Relaxed crystal structures

PrAlO3 (R-3c), relaxed in HSE06:
{"group": "R-3c", "cell": {"a": 5.346, "c": 12.962}, "sites": [["Pr", "6a", 0, 0, 0.25], ["Al", "6b", 0, 0, 0], ["O", "18e", 0.4559, 0, 0.25]]}

SrHfO3 (R-3c), relaxed in HSE06:
{"group": "R-3c", "cell": {"a": 5.797, "c": 14.125}, "sites": [["Sr", "6a", 0, 0, 0.25], ["Hf", "6b", 0, 0, 0], ["O", "18e", 0.4366, 0, 0.25]]}

LuAlO3 (R-3c), relaxed in HSE06:
{"group": "R-3c", "cell": {"a": 5.227, "c": 12.533}, "sites": [["Lu", "6a", 0, 0, 0.25], ["Al", "6b", 0, 0, 0], ["O", "18e", 0.4175, 0, 0.25]]}

BeHfO3 (R-3c), relaxed in HSE06:
{"group": "R-3c", "cell": {"a": 4.921, "c": 14.956}, "sites": [["Be", "6a", 0, 0, 0.25], ["Hf", "6b", 0, 0, 0], ["O", "18e", 0.3153, 0, 0.25]]}

LiTaO3 (R-3c), relaxed in HSE06:
{"group": "R-3c", "cell": {"a": 5.171, "c": 13.686}, "sites": [["Li", "6a", 0, 0, 0.25], ["Ta", "6b", 0, 0, 0], ["O", "18e", 0.3797, 0, 0.25]]}

TlCdF3 (R-3c), relaxed in HSE06:
{"group": "R-3c", "cell": {"a": 6.286, "c": 15.279}, "sites": [["Tl", "6a", 0, 0, 0.25], ["Cd", "6b", 0, 0, 0], ["F", "18e", 0.4509, 0, 0.25]]}

TlYbF3 (Pm-3m), relaxed in HSE06:
{"group": "Pm-3m", "cell": {"a": 4.579}, "sites": [["Tl", "1a", 0, 0, 0], ["Yb", "1b", 0.5, 0.5, 0.5], ["F", "3c", 0, 0.5, 0.5]]}
